Relaxed crystal structures

YPdRuO5 (C2/m), relaxed in r2SCAN:
{"group": "C2/m", "cell": {"a": 16.012, "b": 5.492, "c": 10.988, "beta": 110.06}, "sites": [["Y", "4i", 0.2494, 0, 0.3743], ["Y", "4i", 0.251, 0, 0.8761], ["Pd", "4i", 0.393, 0, 0.6948], ["Pd", "4i", 0.394, 0, 0.1989], ["Ru", "4i", 0.1226, 0, 0.061], ["Ru", "4i", 0.1263, 0, 0.5635], ["O", "2a", 0, 0, 0], ["O", "2c", 0, 0, 0.5], ["O", "4i", 0.4997, 0, 0.8414], ["O", "8j", 0.1594, 0.2412, 0.7002], ["O", "8j", 0.1604, 0.2344, 0.9617], ["O", "8j", 0.1596, 0.2413, 0.4596], ["O", "8j", 0.1607, 0.2346, 0.1985]]}

YPdRuO5 (Pbam), relaxed in r2SCAN:
{"group": "Pbam", "cell": {"a": 7.344, "b": 8.803, "c": 5.873}, "sites": [["Y", "4g", 0.1324, 0.168, 0], ["Ru", "4f", 0, 0.5, 0.247], ["Pd", "4h", 0.4317, 0.3459, 0.5], ["O", "4e", 0, 0, 0.2556], ["O", "4g", 0.1773, 0.44, 0], ["O", "4h", 0.1442, 0.4412, 0.5], ["O", "8i", 0.398, 0.2051, 0.2287]]}

YPdRuO5 (P21/m), relaxed in r2SCAN:
{"group": "P2_1/m", "cell": {"a": 5.574, "b": 7.069, "c": 5.439, "beta": 106.96}, "sites": [["Ru", "2a", 0, 0, 0], ["Y", "2e", 0.8455, 0.25, 0.4709], ["Pd", "2e", 0.4384, 0.25, 0.7627], ["O", "2e", 0.0333, 0.25, 0.1451], ["O", "4f", 0.1644, 0.0578, 0.7327], ["O", "4f", 0.6912, 0.0624, 0.7396]]}

YPdRuO5 (P21/c), relaxed in r2SCAN:
{"group": "P2_1/c", "cell": {"a": 7.154, "b": 5.122, "c": 10.795, "beta": 105.15}, "sites": [["Y", "4e", 0.3318, 0.4844, 0.1344], ["Pd", "2a", 0, 0, 0], ["Pd", "2b", 0.5, 0, 0], ["Ru", "4e", 0.1795, 0.5652, 0.81], ["O", "4e", 0.1472, 0.6942, 0.9687], ["O", "4e", 0.2149, 0.4152, 0.653], ["O", "4e", 0.0519, 0.8597, 0.7088], ["O", "4e", 0.4133, 0.802, 0.8264], ["O", "4e", 0.3812, 0.332, 0.9116]]}

YPdRuO5 (Pnnm), relaxed in r2SCAN:
{"group": "Pnnm", "cell": {"a": 7.23, "b": 9.072, "c": 5.857}, "sites": [["Y", "4g", 0.1049, 0.1685, 0], ["Ru", "4f", 0, 0.5, 0.2637], ["Pd", "4g", 0.4525, 0.3465, 0], ["O", "4e", 0, 0, 0.2526], ["O", "4g", 0.1426, 0.4305, 0], ["O", "4g", 0.6819, 0.046, 0], ["O", "8h", 0.3929, 0.2008, 0.2431]]}

YPdRuO5 (C2/c), relaxed in r2SCAN:
{"group": "C2/c", "cell": {"a": 19.66, "b": 4.629, "c": 11.463, "beta": 125.21}, "sites": [["Y", "8f", 0.8695, 0.2371, 0.073], ["Pd", "4a", 0, 0, 0], ["Pd", "4c", 0.25, 0.25, 0], ["Ru", "8f", 0.8378, 0.5947, 0.8198], ["O", "8f", 0.8447, 0.7886, 0.9803], ["O", "8f", 0.8405, 0.4102, 0.6777], ["O", "8f", 0.7383, 0.8152, 0.6698], ["O", "8f", 0.9129, 0.8479, 0.809], ["O", "8f", 0.9296, 0.3511, 0.9731]]}

YPdRuO5 (Pnma), relaxed in r2SCAN:
{"group": "Pbnm", "cell": {"a": 5.244, "b": 11.023, "c": 14.221}, "sites": [["Y", "8d", 0.4368, 0.2022, 0.0772], ["Pd", "4a", 0, 0, 0], ["Pd", "4c", 0.8517, 0.1206, 0.25], ["Ru", "8d", 0.5213, 0.8846, 0.149], ["O", "8d", 0.6142, 0.0534, 0.1522], ["O", "8d", 0.4496, 0.7076, 0.1464], ["O", "4c", 0.754, 0.8535, 0.25], ["O", "4c", 0.2825, 0.9037, 0.25], ["O", "8d", 0.7901, 0.8568, 0.0487], ["O", "8d", 0.2897, 0.8888, 0.0413]]}

YPdRuO5 (P2/m), relaxed in r2SCAN:
{"group": "P2/m", "cell": {"a": 7.341, "b": 5.938, "c": 8.636, "beta": 86.73}, "sites": [["Y", "2m", 0.124, 0, 0.1641], ["Y", "2m", 0.6464, 0, 0.3387], ["Ru", "2k", 0, 0.258, 0.5], ["Ru", "2n", 0.415, 0.5, 0.3329], ["Pd", "2j", 0.5, 0.2521, 0], ["Pd", "2n", 0.927, 0.5, 0.1555], ["O", "2i", 0, 0.2534, 0], ["O", "2l", 0.5, 0.2699, 0.5], ["O", "4o", 0.8967, 0.2322, 0.297], ["O", "4o", 0.3539, 0.2492, 0.2049], ["O", "2m", 0.1657, 0, 0.4399], ["O", "2m", 0.657, 0, 0.0779], ["O", "2n", 0.1766, 0.5, 0.4389], ["O", "2n", 0.6247, 0.5, 0.1172]]}

YPdSbO5 (P21/c), no spin, relaxed in r2SCAN:
{"group": "P2_1/c", "cell": {"a": 7.312, "b": 5.144, "c": 10.915, "beta": 105.04}, "sites": [["Y", "4e", 0.3331, 0.4768, 0.1339], ["Pd", "2a", 0, 0, 0], ["Pd", "2b", 0.5, 0, 0], ["Sb", "4e", 0.1788, 0.5704, 0.8117], ["O", "4e", 0.1499, 0.6896, 0.9735], ["O", "4e", 0.2124, 0.4182, 0.6546], ["O", "4e", 0.0646, 0.8847, 0.7125], ["O", "4e", 0.4136, 0.8012, 0.8256], ["O", "4e", 0.3834, 0.3351, 0.9136]]}

YPdSbO5 (Pbam), no spin, relaxed in r2SCAN:
{"group": "Pbam", "cell": {"a": 7.617, "b": 8.913, "c": 5.949}, "sites": [["Y", "4g", 0.128, 0.1635, 0], ["Sb", "4f", 0, 0.5, 0.2559], ["Pd", "4h", 0.4522, 0.344, 0.5], ["O", "4e", 0, 0, 0.2493], ["O", "4g", 0.1667, 0.446, 0], ["O", "4h", 0.1599, 0.449, 0.5], ["O", "8i", 0.4082, 0.2065, 0.2264]]}

YPdRuO5 (Pbam), relaxed in HSE06:
{"group": "Pbam", "cell": {"a": 7.478, "b": 8.802, "c": 5.805}, "sites": [["Y", "4g", 0.1341, 0.1657, 0], ["Ru", "4f", 0, 0.5, 0.248], ["Pd", "4h", 0.4395, 0.3449, 0.5], ["O", "4e", 0, 0, 0.2533], ["O", "4g", 0.1726, 0.4417, 0], ["O", "4h", 0.1445, 0.4483, 0.5], ["O", "8i", 0.404, 0.2036, 0.2289]]}

YPdRuO5 (P21/c), relaxed in HSE06:
{"group": "P2_1/c", "cell": {"a": 7.133, "b": 5.104, "c": 10.807, "beta": 105.83}, "sites": [["Y", "4e", 0.3296, 0.4827, 0.1362], ["Pd", "2a", 0, 0, 0], ["Pd", "2b", 0.5, 0, 0], ["Ru", "4e", 0.181, 0.565, 0.8112], ["O", "4e", 0.1479, 0.6922, 0.9682], ["O", "4e", 0.2142, 0.4183, 0.6553], ["O", "4e", 0.0515, 0.8614, 0.7101], ["O", "4e", 0.4133, 0.8009, 0.8278], ["O", "4e", 0.3809, 0.3311, 0.9095]]}
